Relaxed crystal structures

Li3MnNb4O12 (P1), relaxed in r2SCAN:
{"group": "P1", "cell": {"a": 5.199, "b": 5.533, "c": 7.587, "alpha": 94.88, "beta": 90.02, "gamma": 90.13}, "sites": [["Li", "1a", 0, 0, 0], ["Li", "1a", -0.0002, 1.0025, 0.4983], ["Li", "1a", 0.5004, 0.4921, 0.0032], ["Mn", "1a", 0.497, 0.4981, 0.4986], ["Nb", "1a", 0.002, 0.5576, 0.2096], ["Nb", "1a", 0.4984, 0.0735, 0.7197], ["Nb", "1a", 0.5053, 0.0522, 0.2126], ["Nb", "1a", 0.9976, 0.5761, 0.7211], ["O", "1a", 0.1178, 0.5944, 0.4564], ["O", "1a", 0.183, 0.8983, 0.7625], ["O", "1a", 0.1942, 0.2766, 0.14], ["O", "1a", 0.3043, 0.7737, 0.1406], ["O", "1a", 0.3148, 0.3995, 0.7631], ["O", "1a", 0.3788, 0.0959, 0.456], ["O", "1a", 0.6226, 0.0935, 0.9593], ["O", "1a", 0.6784, 0.4021, 0.2605], ["O", "1a", 0.6933, 0.7793, 0.6395], ["O", "1a", 0.8008, 0.2822, 0.6407], ["O", "1a", 0.8181, 0.901, 0.2633], ["O", "1a", 0.8742, 0.5968, 0.9599]]}
